Relaxed surfaces of Ti3Al2O (P4132)

Miller indices refer to the conventional cell with roughly a = 6.9 Å. A slab's termination, or an adsorbate's site, needn't be the most stable one. Unless it was free, the lattice is the bulk crystal's, which may come from another functional.

A (111) slab with CO added as an adsorbate (24 Al, 1 C, 13 O and 36 Ti atoms), relaxed in RPBE with the first 37 atoms held:
74
Lattice="9.8593 0 0 4.9297 8.5384 0 0 0 26.1114" pbc="T T F"
O 11.158 3.804 6.246
Ti 9.169 4.276 6.236
O 7.574 5.512 6.246
Ti 11.431 5.802 6.236
Ti 8.978 6.998 6.236
O 10.846 7.761 6.246
Ti 5.278 1.155 6.864
Ti 3.29 3.39 6.864
Ti 6.22 3.994 6.864
Al 2.502 0.63 7.14
Al 8.063 1.852 7.14
Al 4.224 6.057 7.14
Al 0 0 7.74
O 4.93 2.846 8.123
Ti 10.723 2.806 8.088
Ti 6.928 6.388 8.088
Ti 11.927 7.883 8.088
Al 9.859 5.692 8.577
Al 8.132 3.793 8.907
Al 12.368 5.146 8.907
Al 9.078 8.138 8.907
Ti 6.167 1.666 9.445
Ti 3.289 2.364 9.445
Ti 5.333 4.508 9.445
Ti 1.652 0 10.125
O 7.395 0 10.125
Ti 9.033 1.431 10.125
O 1.232 2.135 10.125
O 6.162 6.404 10.125
Ti 4.104 7.108 10.125
Ti 10.266 4.035 10.789
Ti 8.22 6.169 10.789
Ti 11.092 6.873 10.789
Al 4.226 0.406 11.347
Al 7.395 3.457 11.347
Al 3.168 4.675 11.347
Al 4.93 2.846 11.779
Ti 6.977 0.717 12.137
Ti 2.057 2.139 12.135
Ti 5.755 5.683 12.138
O 9.859 5.69 12.142
Al 9.86 0.004 12.475
Al 13.031 6.706 12.937
Al 7.398 7.931 12.943
Al 9.145 2.446 12.96
Ti 11.092 4.532 13.485
Ti 8.238 5.199 13.489
Ti 10.242 7.341 13.483
O 6.138 0.682 14.119
O 2.453 2.882 14.119
O 6.197 4.98 14.126
Ti 4.075 1.437 14.155
Ti 6.58 2.813 14.169
Ti 4.134 4.293 14.159
Ti 8.201 0.445 14.775
Ti 1.211 1.223 14.771
Ti 5.366 6.89 14.795
Al 12.315 6.284 15.417
Al 8.092 7.52 15.441
Al 9.162 3.241 15.48
Al 9.856 5.694 15.842
O 9.858 0.002 16.027
Ti 5.708 0.101 16.067
Ti 2.144 3.518 16.079
Ti 6.9 4.923 16.086
Al 4.945 2.86 16.54
Al 3.107 1.104 17.006
Al 7.379 2.083 17.043
Al 4.341 5.339 17.033
Ti 10.173 1.467 17.508
Ti 6.144 7.566 17.478
Ti 13.254 7.944 17.454
C 14.498 8.384 18.861
O 0.875 0.288 19.257

A (111) slab with CO added as an adsorbate (24 Al, 1 C, 13 O and 36 Ti atoms), relaxed in RPBE with the first 36 atoms held:
74
Lattice="9.8593 0 0 4.9297 8.5384 0 0 0 26.1114" pbc="T T F"
Ti 10.161 1.547 6.233
Ti 6.119 7.503 6.233
Ti 13.298 8.026 6.233
Al 3.061 1.07 6.525
Al 7.402 2.115 6.525
Al 4.326 5.353 6.525
Al 4.93 2.846 7.048
Ti 5.758 0.085 7.51
Ti 2.124 3.509 7.51
Ti 6.906 4.944 7.51
O 0 0 7.606
Al 9.859 5.692 7.76
Al 9.14 3.256 8.188
Al 12.329 6.287 8.188
Al 8.109 7.534 8.188
Ti 8.206 0.451 8.843
Ti 1.217 1.206 8.843
Ti 5.366 6.882 8.843
Ti 4.091 1.431 9.44
Ti 6.575 2.827 9.44
Ti 4.124 4.28 9.44
O 6.152 0.699 9.475
O 2.459 2.861 9.475
O 6.178 4.978 9.475
Ti 11.092 4.511 10.125
Ti 8.22 5.215 10.125
Ti 10.266 7.35 10.125
Al 9.156 2.44 10.683
Al 13.028 6.709 10.683
Al 7.395 7.928 10.683
Al 0 0 11.115
Ti 6.988 0.719 11.474
Ti 2.058 2.127 11.474
Ti 5.743 5.692 11.474
O 9.859 5.692 11.474
Al 4.93 2.846 11.832
Al 4.224 0.41 12.254
Al 7.395 3.45 12.264
Al 3.172 4.676 12.256
Ti 10.26 4.025 12.817
Ti 8.214 6.169 12.81
Ti 11.095 6.871 12.811
Ti 1.65 0.009 13.484
Ti 9.032 1.411 13.504
O 1.234 2.136 13.519
O 6.16 6.393 13.481
Ti 4.122 7.107 13.488
O 12.319 8.53 13.484
Ti 6.153 1.648 14.145
Ti 3.288 2.381 14.163
Ti 5.335 4.493 14.187
Al 8.104 3.81 14.72
Al 12.363 5.127 14.702
Al 9.09 8.148 14.694
Al 9.853 5.686 15.032
O 4.974 2.823 15.542
Ti 6.939 6.452 15.485
Ti 11.955 7.845 15.505
Ti 10.704 2.809 15.553
Al 4.992 8.489 15.879
Al 8.121 1.752 16.301
Al 2.551 0.675 16.476
Al 4.213 6.046 16.45
Ti 3.275 3.403 16.747
Ti 5.51 1.239 16.899
Ti 6.257 4.038 16.893
O 7.582 5.672 17.289
Ti 9.022 7.001 17.343
O 10.898 7.72 17.337
O 11.092 3.795 17.411
Ti 11.41 5.747 17.358
Ti 9.042 4.191 17.484
C 6.754 2.308 17.98
O 7.391 3.351 18.552

A (211) slab (24 Al, 12 O and 36 Ti atoms), relaxed in RPBE:
72
Lattice="9.8593 0 0 0 12.0752 0 0 0 23.2234" pbc="T T F"
Al 8.963 1.148 7.591
Ti 8.025 10.481 7.578
Ti 6.918 3.026 7.762
Ti 1.233 11.463 7.907
O 6.1 10.618 8.02
Al 9.841 3.641 8.072
Al 8.069 7.806 8.266
Ti 5.334 8.412 8.266
Al 2.549 8.974 8.542
Ti 4.225 11.178 8.494
Al 2.528 4.167 8.612
O 2.603 0.481 8.745
Ti 0.811 6.56 8.82
Ti 6.55 0.493 8.912
O 5.037 6.53 8.901
Al 8.117 5.291 9.044
Ti 4.081 1.798 9.276
Al 0.048 9.344 9.344
Ti 5.366 4.632 9.441
O 6.114 2.537 9.511
Al 9.15 11.796 9.802
Ti 1.242 1.783 9.869
Ti 3.305 6.582 10.044
Ti 6.958 9.904 9.991
Ti 8.226 2.494 10.194
Ti 6.198 7.229 10.495
Ti 2.059 11.22 10.525
Al 4.184 9.35 10.594
Ti 0.411 4.484 10.848
O 1.229 6.527 10.828
Al 3.151 3.723 11.137
Ti 9.046 7.222 11.064
Al 4.919 11.802 11.071
Al 7.42 4.893 11.543
O 0.066 2.516 11.612
Ti 5.748 2.516 11.612
Ti 1.645 8.553 11.612
O 7.454 8.553 11.612
Al 7.42 0.139 11.681
Al 3.151 1.308 12.086
Al 4.919 5.305 12.152
Ti 9.046 9.884 12.16
Ti 0.411 0.548 12.375
O 1.229 10.579 12.395
Al 4.184 7.756 12.629
Ti 2.059 5.887 12.699
Ti 6.198 9.877 12.729
Ti 8.226 2.537 13.029
Ti 6.958 7.203 13.233
Ti 3.305 10.525 13.18
Ti 1.242 3.248 13.354
Al 9.15 5.31 13.421
O 6.114 2.494 13.713
Ti 5.366 0.399 13.782
Ti 4.081 3.233 13.948
Al 0.048 7.762 13.879
Al 8.117 11.815 14.18
Ti 6.55 4.538 14.311
O 5.037 10.577 14.322
Ti 0.811 10.546 14.403
O 2.603 4.55 14.479
Al 2.528 0.864 14.612
Ti 4.225 5.928 14.729
Al 2.549 8.133 14.682
Ti 5.334 8.695 14.957
Al 8.069 9.3 14.958
Al 9.841 1.39 15.152
O 6.1 6.489 15.204
Ti 1.233 5.643 15.317
Ti 6.918 2.005 15.461
Al 8.963 3.884 15.633
Ti 8.025 6.625 15.646

A (211) slab with CO added as an adsorbate (24 Al, 1 C, 13 O and 36 Ti atoms), relaxed in RPBE with the first 39 atoms held:
74
Lattice="9.8593 0 0 0 12.0752 0 0 0 23.2234" pbc="T T F"
Al 8.963 1.148 6.341
Ti 8.025 10.481 6.328
Ti 6.918 3.026 6.512
Ti 1.233 11.463 6.657
Al 9.841 3.641 6.822
O 6.1 10.618 6.77
Al 8.069 7.806 7.016
Ti 5.334 8.412 7.016
Ti 4.225 11.178 7.244
Al 2.549 8.974 7.292
Al 2.528 4.167 7.362
O 2.603 0.481 7.495
Ti 0.811 6.56 7.57
Ti 6.55 0.493 7.662
O 5.037 6.53 7.651
Al 8.117 5.291 7.794
Ti 4.081 1.798 8.026
Al 0.048 9.344 8.094
Ti 5.366 4.632 8.191
O 6.114 2.537 8.261
Ti 1.242 1.783 8.619
Al 9.15 11.796 8.552
Ti 6.958 9.904 8.741
Ti 3.305 6.582 8.794
Ti 8.226 2.494 8.944
Ti 6.198 7.229 9.245
Al 4.184 9.35 9.344
Ti 2.059 11.22 9.275
Ti 0.411 4.484 9.598
O 1.229 6.527 9.578
Ti 9.046 7.222 9.814
Al 4.919 11.802 9.821
Al 3.151 3.723 9.887
Al 7.42 4.893 10.293
Al 7.42 0.139 10.431
O 0.066 2.516 10.362
Ti 5.748 2.516 10.362
Ti 1.645 8.553 10.362
O 7.454 8.553 10.362
Al 3.149 1.309 10.838
Al 4.923 5.309 10.899
Ti 9.043 9.881 10.901
Ti 0.404 0.547 11.121
O 1.228 10.582 11.147
Al 4.182 7.752 11.383
Ti 2.032 5.914 11.46
Ti 6.196 9.873 11.475
Ti 8.221 2.53 11.764
Ti 3.309 10.521 11.93
Ti 6.961 7.212 11.98
Ti 1.233 3.26 12.137
Al 9.147 5.322 12.161
Ti 5.362 0.394 12.531
O 6.117 2.498 12.451
Al 0.046 7.771 12.649
Ti 4.098 3.21 12.71
Al 8.104 11.82 12.926
Ti 6.559 4.535 13.077
Ti 0.8 10.573 13.148
O 5.04 10.57 13.072
O 2.639 4.553 13.191
Al 2.54 0.856 13.363
Al 2.549 8.142 13.445
Ti 4.228 5.923 13.473
Ti 5.344 8.687 13.71
Al 8.069 9.318 13.684
Al 9.854 1.353 13.892
O 6.106 6.492 13.951
Ti 6.904 2.027 14.211
Ti 1.213 5.592 14.16
Al 8.987 3.816 14.309
Ti 8.016 6.667 14.553
C 0.018 6.203 15.604
O 8.978 6.65 16.358

A (211) slab with CO added as an adsorbate (24 Al, 1 C, 13 O and 36 Ti atoms), relaxed in RPBE with the first 39 atoms held:
74
Lattice="9.8593 0 0 0 12.0752 0 0 0 23.2234" pbc="T T F"
Al 8.963 1.148 6.341
Ti 8.025 10.481 6.328
Ti 6.918 3.026 6.512
Ti 1.233 11.463 6.657
Al 9.841 3.641 6.822
O 6.1 10.618 6.77
Al 8.069 7.806 7.016
Ti 5.334 8.412 7.016
Ti 4.225 11.178 7.244
Al 2.549 8.974 7.292
Al 2.528 4.167 7.362
O 2.603 0.481 7.495
Ti 0.811 6.56 7.57
Ti 6.55 0.493 7.662
O 5.037 6.53 7.651
Al 8.117 5.291 7.794
Ti 4.081 1.798 8.026
Al 0.048 9.344 8.094
Ti 5.366 4.632 8.191
O 6.114 2.537 8.261
Ti 1.242 1.783 8.619
Al 9.15 11.796 8.552
Ti 6.958 9.904 8.741
Ti 3.305 6.582 8.794
Ti 8.226 2.494 8.944
Ti 6.198 7.229 9.245
Al 4.184 9.35 9.344
Ti 2.059 11.22 9.275
Ti 0.411 4.484 9.598
O 1.229 6.527 9.578
Ti 9.046 7.222 9.814
Al 4.919 11.802 9.821
Al 3.151 3.723 9.887
Al 7.42 4.893 10.293
Al 7.42 0.139 10.431
O 0.066 2.516 10.362
Ti 5.748 2.516 10.362
Ti 1.645 8.553 10.362
O 7.454 8.553 10.362
Al 3.166 1.314 10.86
Al 4.913 5.306 10.898
Ti 9.048 9.883 10.907
Ti 0.409 0.544 11.123
O 1.231 10.572 11.149
Al 4.171 7.741 11.369
Ti 2.039 5.888 11.459
Ti 6.193 9.875 11.486
Ti 8.274 2.564 11.777
Ti 3.315 10.537 11.917
Ti 6.947 7.205 11.979
Ti 1.245 3.233 12.092
Al 9.144 5.297 12.182
O 6.225 2.515 12.359
Ti 5.322 0.39 12.622
Al 0.041 7.755 12.638
Ti 4.12 3.116 12.858
Al 8.137 11.801 12.916
Ti 6.552 4.571 13.043
O 5.018 10.486 13.063
O 2.619 4.52 13.245
Ti 0.812 10.55 13.161
Al 2.496 0.824 13.414
Al 2.534 8.111 13.433
Ti 4.203 5.922 13.469
Ti 5.34 8.639 13.73
Al 8.067 9.298 13.72
Al 9.824 1.387 13.9
O 6.078 6.504 13.954
Ti 1.223 5.613 14.074
C 4.344 1.601 14.215
Ti 6.568 2.031 14.248
Al 8.89 3.871 14.406
Ti 8.012 6.618 14.4
O 5.168 0.756 14.894

A (211) slab with CO added as an adsorbate (24 Al, 1 C, 13 O and 36 Ti atoms), relaxed in RPBE with the first 39 atoms held:
74
Lattice="9.8593 0 0 0 12.0752 0 0 0 23.2234" pbc="T T F"
Al 8.963 1.148 6.341
Ti 8.025 10.481 6.328
Ti 6.918 3.026 6.512
Ti 1.233 11.463 6.657
Al 9.841 3.641 6.822
O 6.1 10.618 6.77
Al 8.069 7.806 7.016
Ti 5.334 8.412 7.016
Ti 4.225 11.178 7.244
Al 2.549 8.974 7.292
Al 2.528 4.167 7.362
O 2.603 0.481 7.495
Ti 0.811 6.56 7.57
Ti 6.55 0.493 7.662
O 5.037 6.53 7.651
Al 8.117 5.291 7.794
Ti 4.081 1.798 8.026
Al 0.048 9.344 8.094
Ti 5.366 4.632 8.191
O 6.114 2.537 8.261
Ti 1.242 1.783 8.619
Al 9.15 11.796 8.552
Ti 6.958 9.904 8.741
Ti 3.305 6.582 8.794
Ti 8.226 2.494 8.944
Ti 6.198 7.229 9.245
Al 4.184 9.35 9.344
Ti 2.059 11.22 9.275
Ti 0.411 4.484 9.598
O 1.229 6.527 9.578
Ti 9.046 7.222 9.814
Al 4.919 11.802 9.821
Al 3.151 3.723 9.887
Al 7.42 4.893 10.293
Al 7.42 0.139 10.431
O 0.066 2.516 10.362
Ti 5.748 2.516 10.362
Ti 1.645 8.553 10.362
O 7.454 8.553 10.362
Al 3.141 1.308 10.83
Al 4.91 5.305 10.91
Ti 9.045 9.883 10.912
Ti 0.39 0.542 11.118
O 1.225 10.573 11.138
Ti 2.057 5.88 11.449
Al 4.184 7.752 11.381
Ti 6.198 9.872 11.488
Ti 8.229 2.565 11.785
Ti 3.306 10.519 11.923
Ti 7.009 7.238 11.97
Ti 1.239 3.229 12.097
Al 9.172 5.323 12.163
O 6.12 2.489 12.398
Ti 5.329 0.372 12.53
Al 0.062 7.773 12.64
Ti 4.058 3.16 12.77
Ti 6.594 4.597 13.044
Al 8.098 11.84 12.954
O 5.028 10.548 13.072
O 2.558 4.523 13.195
Ti 0.811 10.566 13.15
Al 2.451 0.815 13.305
Al 2.567 8.106 13.442
Ti 4.271 5.799 13.618
Ti 5.353 8.665 13.733
Al 8.09 9.336 13.721
Al 9.833 1.393 13.914
O 6.152 6.64 13.894
Ti 1.255 5.645 14.081
Ti 6.636 2.257 14.286
Al 8.979 3.894 14.378
Ti 8.066 6.648 14.401
C 5.178 4.032 14.505
O 4.726 2.808 14.866
